Relaxed structures from a DFT study of Hf on Ti's site in TiN (Fm-3m)

They can include metastable forms and reference structures, such as a clean host or a free molecule. Learned potentials proposed many of the starting structures, and made any amorphous part.

A periodic cell (HfN64Ti63), relaxed in PBEsol:
128
Lattice="0 8.4076 8.4076 8.4076 0 8.4076 8.4076 8.4076 0" pbc="T T T"
N 2.102 2.105 2.103
Ti 4.203 2.102 2.099
N 4.202 4.205 2.103
Ti 6.306 4.207 2.102
N 6.302 6.305 2.103
Ti 8.403 6.279 2.13
Ti 6.276 8.408 2.132
N 8.405 8.409 2.15
Ti 10.535 8.407 2.132
Ti 4.199 0.003 4.203
Ti 2.101 2.104 4.202
N 4.202 2.105 4.203
Ti 6.302 2.104 4.204
Ti 0 4.204 4.203
N 2.101 4.205 4.203
Ti 4.199 4.204 4.203
N 6.302 4.205 4.203
Ti 8.408 4.204 4.203
Ti 2.101 6.307 4.204
N 4.202 6.306 4.203
Ti 6.302 6.307 4.203
N 8.405 6.307 4.213
Ti 10.508 6.307 4.203
N 6.303 8.409 4.213
Ti 8.408 8.41 4.21
N 10.508 8.409 4.213
N 8.405 10.511 4.212
Ti 6.276 0 6.275
Ti 4.205 2.102 6.307
N 6.302 2.105 6.304
Ti 8.403 2.132 6.277
Ti 2.098 4.207 6.305
N 4.202 4.205 6.303
Ti 6.306 4.205 6.305
N 8.405 4.215 6.305
Ti 10.505 4.205 6.305
N 2.101 6.305 6.304
Ti 4.203 6.309 6.307
N 6.303 6.306 6.304
Ti 8.403 6.307 6.306
N 10.509 6.306 6.305
Ti 12.613 6.309 6.307
N 4.211 8.409 6.305
Ti 6.305 8.408 6.303
N 8.405 8.409 6.313
Ti 10.506 8.408 6.303
N 12.6 8.409 6.305
Ti 4.203 10.51 6.307
N 6.302 10.512 6.304
Ti 8.403 10.511 6.306
N 10.508 10.512 6.304
N 8.405 12.604 6.305
Hf 8.407 0.002 8.407
Ti 6.273 2.134 8.407
Ti 10.538 2.134 8.407
N 8.405 2.152 8.407
N 6.303 4.214 8.407
Ti 8.408 4.211 8.407
N 10.508 4.215 8.407
Ti 12.607 4.204 8.407
Ti 2.131 6.277 8.406
N 4.211 6.307 8.407
Ti 6.301 6.306 8.407
N 8.406 6.315 8.407
Ti 10.51 6.306 8.407
N 12.6 6.307 8.407
Ti 14.68 6.277 8.407
N 2.148 8.409 8.407
Ti 4.206 8.41 8.407
N 6.312 8.409 8.407
Ti 8.408 8.411 8.407
N 10.5 8.409 8.407
Ti 12.601 8.411 8.407
N 14.663 8.409 8.407
N 4.211 10.511 8.407
Ti 6.301 10.513 8.407
N 8.405 10.503 8.407
Ti 10.51 10.512 8.407
N 12.6 10.512 8.407
N 6.303 12.604 8.407
Ti 8.408 12.606 8.407
N 10.508 12.603 8.407
Ti 12.607 12.612 8.407
N 8.405 14.666 8.407
Ti 8.403 2.133 10.537
Ti 6.306 4.205 10.509
N 8.405 4.215 10.509
Ti 10.505 4.206 10.509
Ti 4.203 6.309 10.508
N 6.303 6.306 10.51
Ti 8.403 6.308 10.509
N 10.508 6.306 10.51
Ti 12.612 6.308 10.508
N 4.211 8.409 10.509
Ti 6.305 8.408 10.511
N 8.406 8.409 10.501
Ti 10.506 8.408 10.511
N 12.6 8.409 10.51
N 6.303 10.512 10.51
Ti 8.403 10.511 10.509
N 10.508 10.512 10.51
Ti 12.612 10.51 10.507
N 14.71 10.513 10.511
N 8.405 12.603 10.509
Ti 10.505 12.616 10.509
N 12.609 12.613 10.511
N 10.509 14.713 10.51
N 8.406 6.307 12.601
N 6.303 8.409 12.602
Ti 8.408 8.411 12.605
N 10.507 8.409 12.601
Ti 12.607 8.411 12.611
N 8.405 10.512 12.602
Ti 10.509 10.511 12.612
N 12.609 10.513 12.611
Ti 14.71 10.511 12.61
N 10.509 12.613 12.611
Ti 12.607 12.612 12.611
N 14.709 12.613 12.611
N 12.609 14.713 12.611
Ti 14.71 14.714 12.612
N 8.405 8.409 14.664
Ti 10.535 8.408 14.682
N 10.509 10.512 14.711
N 12.609 12.613 14.711
Ti 14.713 12.615 14.712
N 14.709 14.713 14.711
Ti 16.81 14.686 14.684
